Relaxed structures: In0.875Ga0.125As0.5625Sb0.4375/Al0.125Ga0.875As0.25Sb0.75 on GaSb(001)

Each layer is strained to the substrate's lattice, and an alloy is one quasirandom cell.

Bulk Al0.125Ga0.875As0.25Sb0.75, strained in its (001) plane (2 Al, 4 As, 14 Ga and 12 Sb atoms), relaxed in r2SCAN+rVV10:
32
Lattice="8.6394 0 0 0 8.6394 0 0 0 11.8002" pbc="T T T"
Ga 4.334 4.312 0.744
Al 8.628 4.328 0.714
Ga 4.319 0.016 0.91
Ga 8.638 0.002 0.882
As 2.138 0.014 2.242
As 6.499 0.018 2.238
Sb 2.153 4.313 2.255
Sb 6.49 4.31 2.25
Ga 2.156 6.602 3.643
Ga 6.483 6.587 3.615
Al 2.051 2.029 3.716
Ga 6.566 2.059 3.69
Sb 4.337 2.105 5.136
As 8.613 2.095 5.134
Sb 4.339 6.534 5.142
Sb 8.622 6.516 5.143
Ga 8.631 4.209 6.51
Ga 8.547 0.083 6.635
Ga 4.325 4.314 6.584
Ga 4.429 0.008 6.715
Sb 2.155 0.018 8.078
As 6.499 0.019 8.088
Sb 2.144 4.299 8.083
Sb 6.493 4.304 8.086
Ga 6.477 2.048 9.532
Ga 6.494 6.597 9.507
Ga 2.165 2.138 9.612
Ga 2.146 6.502 9.581
Sb 4.337 2.117 11.095
Sb 8.622 2.108 11.082
Sb 4.335 6.528 11.086
Sb 8.622 6.54 11.076

A superlattice of the two layers (4 Al, 22 As, 24 Ga, 20 In and 26 Sb atoms), relaxed in r2SCAN:
96
Lattice="8.6394 0 0 0 8.6394 0 0 0 36.7298" pbc="T T T"
In 0.105 4.214 0.676
In 4.2 4.341 0.818
In 0.01 0.074 0.855
Ga 4.298 8.626 0.976
As 6.413 0.037 2.331
Sb 6.518 4.285 2.343
As 2.104 4.391 2.408
As 2.213 8.576 2.378
Ga 2.084 6.496 3.789
In 2.166 2.154 3.881
In 6.581 6.574 3.913
In 6.461 2.071 4.022
As 0.156 6.504 5.368
Sb 4.196 6.479 5.399
As 0.046 2.143 5.461
As 4.263 2.148 5.483
In 0.1 4.34 6.96
In 0.118 8.624 6.972
In 4.209 0.076 7.082
In 4.218 4.232 7.076
As 2.126 0.038 8.662
Sb 6.515 0.032 8.656
As 2.13 4.283 8.677
Sb 6.503 4.284 8.676
In 2.174 6.5 10.14
In 2.092 2.138 10.267
In 6.44 6.486 10.356
In 6.572 2.149 10.492
Sb 0.057 6.48 11.943
As 0.092 2.142 11.989
Sb 4.238 6.588 12.042
Sb 4.249 2.074 12.08
In 0.036 0.068 13.622
In 0.137 4.235 13.579
In 4.17 4.352 13.692
Ga 4.265 8.631 13.725
As 6.403 0.041 15.051
Sb 6.508 4.287 15.189
As 2.217 8.574 15.181
As 2.114 4.395 15.335
In 2.174 2.109 16.741
Ga 2.087 6.538 16.657
In 6.575 6.622 16.688
In 6.454 2.025 16.804
Sb 4.234 6.518 18.244
As 0.115 6.561 18.194
As 0.015 2.094 18.283
As 4.297 2.098 18.335
Al 0.035 4.339 19.438
Ga 4.296 4.219 19.624
Ga 0.043 8.637 19.677
Ga 4.289 0.076 19.782
As 6.521 0.018 21.044
Sb 6.531 4.311 21.019
As 2.125 0.033 21.121
Sb 2.112 4.296 21.112
Ga 6.494 6.579 22.428
Ga 6.597 2.068 22.51
Ga 2.149 6.599 22.496
Al 2.027 2.037 22.598
Sb 4.352 2.111 23.977
As 8.604 2.096 24.023
Sb 4.349 6.53 23.984
Sb 8.614 6.511 24.001
Ga 8.626 4.213 25.397
Ga 8.541 0.073 25.515
Ga 4.332 4.315 25.45
Ga 4.434 0.008 25.576
Sb 2.155 0.016 26.97
As 6.498 0.017 26.981
Sb 2.148 4.302 26.968
Sb 6.491 4.309 26.974
Ga 6.481 2.053 28.431
Ga 6.496 6.595 28.412
Ga 2.161 2.141 28.517
Ga 2.142 6.499 28.493
Sb 4.343 2.121 30
Sb 8.617 2.122 30.01
Sb 4.342 6.522 29.997
Sb 8.613 6.527 30.011
Ga 4.347 4.31 31.47
Al 8.615 4.324 31.498
Ga 4.327 0.016 31.617
Ga 8.631 0.005 31.614
As 2.151 0.02 32.944
As 6.487 0.026 32.996
Sb 2.182 4.314 32.998
Sb 6.459 4.306 33.053
Al 2.086 2.011 34.445
Ga 2.186 6.628 34.368
Ga 6.454 6.614 34.412
Ga 6.533 2.037 34.517
As 0.031 2.076 35.844
Sb 0.017 6.531 35.852
Sb 4.281 2.014 36.003
Sb 4.303 6.63 35.963
